Relaxed structures: Fm-3m Ir2P(110) on R-3c Ti2O3(01-12)

4 cells of Ir2P(110) on 3 of Ti2O3(01-12), with [001] along [01-1-1]; the film is strained by −1.5% and −2.4% in the plane and +2.3% along its normal. The learned potential PET-MAD placed the film on the substrate, for up to three pairs of terminations. DFT then relaxed up to 6 Å on each side of the interface, with the rest of the substrate held and the rest of the film rigid, and the same atoms of each slab alone.

The strained slab of Fm-3m Ir2P(110) alone (48 Ir and 24 P atoms), relaxed in r2SCAN+rVV10:
72
Lattice="0 5.4497 0 -15.2701 0 0 0 0 23.04" pbc="T T F"
P -13.988 4.589 6.528
P -10.17 4.589 6.528
P -6.353 4.589 6.528
P -2.535 4.588 6.528
Ir -12.079 0.528 6.555
Ir -8.261 0.528 6.555
Ir -4.444 0.528 6.555
Ir -0.626 0.528 6.555
Ir -12.079 3.2 6.555
Ir -8.261 3.2 6.555
Ir -4.444 3.199 6.555
Ir -0.626 3.199 6.555
Ir -13.988 0.489 8.522
Ir -10.17 0.489 8.522
Ir -6.353 0.489 8.522
Ir -2.535 0.489 8.522
P -12.079 1.864 8.526
P -8.261 1.864 8.526
P -4.444 1.864 8.526
P -0.626 1.864 8.526
Ir -13.988 3.238 8.521
Ir -10.17 3.238 8.521
Ir -6.353 3.238 8.521
Ir -2.535 3.238 8.521
Ir -12.079 0.508 10.515
Ir -8.262 0.508 10.515
Ir -4.444 0.508 10.515
Ir -0.626 0.508 10.515
Ir -12.079 3.22 10.514
Ir -8.262 3.22 10.514
Ir -4.444 3.22 10.514
Ir -0.627 3.22 10.514
P -13.988 4.588 10.519
P -10.17 4.588 10.519
P -6.353 4.588 10.519
P -2.535 4.588 10.519
Ir -13.988 0.493 12.519
Ir -10.171 0.493 12.519
Ir -6.353 0.493 12.519
Ir -2.535 0.493 12.519
P -12.079 1.864 12.505
P -8.261 1.864 12.505
P -4.444 1.864 12.505
P -0.626 1.864 12.505
Ir -13.988 3.234 12.519
Ir -10.171 3.234 12.519
Ir -6.354 3.234 12.519
Ir -2.536 3.234 12.519
Ir -12.078 0.512 14.498
Ir -8.261 0.512 14.498
Ir -4.443 0.512 14.498
Ir -0.626 0.512 14.498
Ir -12.079 3.216 14.495
Ir -8.261 3.216 14.495
Ir -4.444 3.216 14.495
Ir -0.626 3.216 14.495
P -13.987 4.59 14.532
P -10.169 4.59 14.532
P -6.352 4.59 14.532
P -2.534 4.59 14.532
Ir -13.989 0.469 16.469
Ir -10.172 0.469 16.469
Ir -6.354 0.469 16.469
Ir -2.537 0.469 16.469
P -12.08 1.867 16.49
P -8.263 1.867 16.49
P -4.445 1.867 16.49
P -0.628 1.867 16.49
Ir -13.988 3.261 16.468
Ir -10.171 3.261 16.468
Ir -6.353 3.261 16.468
Ir -2.536 3.261 16.468
